Relaxed crystal structures

Mn2IrAl (F-43m), relaxed in r2SCAN:
{"group": "F-43m", "cell": {"a": 6.051}, "sites": [["Mn", "4a", 0, 0, 0], ["Mn", "4c", 0.25, 0.25, 0.25], ["Ir", "4b", 0.5, 0.5, 0.5], ["Al", "4d", 0.75, 0.75, 0.75]]}

Mn2IrAl (I-4m2), relaxed in r2SCAN:
{"group": "I-4m2", "cell": {"a": 3.852, "c": 7.441}, "sites": [["Mn", "2a", 0, 0, 0], ["Ir", "2b", 0, 0, 0.5], ["Mn", "2c", 0, 0.5, 0.25], ["Al", "2d", 0, 0.5, 0.75]]}

Mn2IrAl (P4/mmm), relaxed in r2SCAN:
{"group": "P4/mmm", "cell": {"a": 3.717, "c": 4.024}, "sites": [["Ir", "1a", 0, 0, 0], ["Al", "1c", 0.5, 0.5, 0], ["Mn", "2e", 0, 0.5, 0.5]]}

Mn2IrAl (Pm), relaxed in r2SCAN:
{"group": "Pm", "cell": {"a": 2.864, "b": 3.56, "c": 5.508, "beta": 92.27}, "sites": [["Mn", "1a", 0, 0, 0], ["Mn", "1b", 0.4742, 0.5, 0.2464], ["Ir", "1a", 0.9925, 0, 0.5024], ["Al", "1b", 0.4983, 0.5, 0.7325]]}

Mn2IrAl (Pmn21), relaxed in r2SCAN:
{"group": "Pmn2_1", "cell": {"a": 4.4, "b": 4.627, "c": 5.467}, "sites": [["Al", "2a", 0, 0.6765, 0], ["Mn", "2a", 0, 0.6736, 0.4975], ["Ir", "2a", 0, 0.1835, 0.25], ["Mn", "2a", 0, 0.1567, 0.7451]]}

Mn2IrAl (Cmcm), relaxed in r2SCAN:
{"group": "Cmcm", "cell": {"a": 5.287, "b": 9.594, "c": 4.394}, "sites": [["Al", "4c", 0, 0.3235, 0.25], ["Ir", "4c", 0, 0.8229, 0.25], ["Mn", "8g", 0.2438, 0.0743, 0.25]]}

Mn2IrAl (Pmmn), relaxed in r2SCAN:
{"group": "Pmmn", "origin": 2, "cell": {"a": 5.276, "b": 4.405, "c": 4.802}, "sites": [["Al", "2a", 0.25, 0.25, 0.1386], ["Ir", "2b", 0.25, 0.75, 0.8515], ["Mn", "4f", 0.0024, 0.25, 0.6461]]}

Mn2IrAl (P1), relaxed in r2SCAN:
{"group": "P1", "cell": {"a": 6.651, "b": 6.649, "c": 6.602, "alpha": 91.15, "beta": 90.71, "gamma": 90.26}, "sites": [["Al", "1a", 0.064, 0.064, 0.064], ["Al", "1a", 0.438, 0.9107, 0.5677], ["Al", "1a", 0.9472, 0.5612, 0.4403], ["Al", "1a", 0.5604, 0.4309, 0.9318], ["Al", "1a", 0.1434, 0.2, 0.4593], ["Ir", "1a", 0.7031, 0.6793, 0.6914], ["Ir", "1a", 0.8115, 0.3085, 0.1887], ["Ir", "1a", 0.3154, 0.1716, 0.8121], ["Ir", "1a", 0.1861, 0.8199, 0.3062], ["Ir", "1a", 0.2896, 0.5378, 0.6261], ["Mn", "1a", 0.3837, 0.7962, 0.9525], ["Mn", "1a", 0.8479, 0.7045, 0.0646], ["Mn", "1a", 0.5982, 0.2966, 0.5408], ["Mn", "1a", 0.4599, 0.1161, 0.1958], ["Mn", "1a", 0.0545, 0.8645, 0.7035], ["Mn", "1a", 0.5336, 0.6071, 0.3096], ["Mn", "1a", 0.9639, 0.379, 0.8032], ["Mn", "1a", 0.1955, 0.4577, 0.1243], ["Mn", "1a", 0.804, 0.9604, 0.3961], ["Mn", "1a", 0.7089, 0.0466, 0.8614]]}

Mn2IrAl (Pnma), relaxed in r2SCAN:
{"group": "Pnma", "cell": {"a": 9.262, "b": 4.385, "c": 5.45}, "sites": [["Al", "4c", 0.0886, 0.25, 0.7593], ["Mn", "4c", 0.0854, 0.25, 0.252], ["Ir", "4c", 0.8371, 0.25, 0.0046], ["Mn", "4c", 0.8335, 0.25, 0.5012]]}
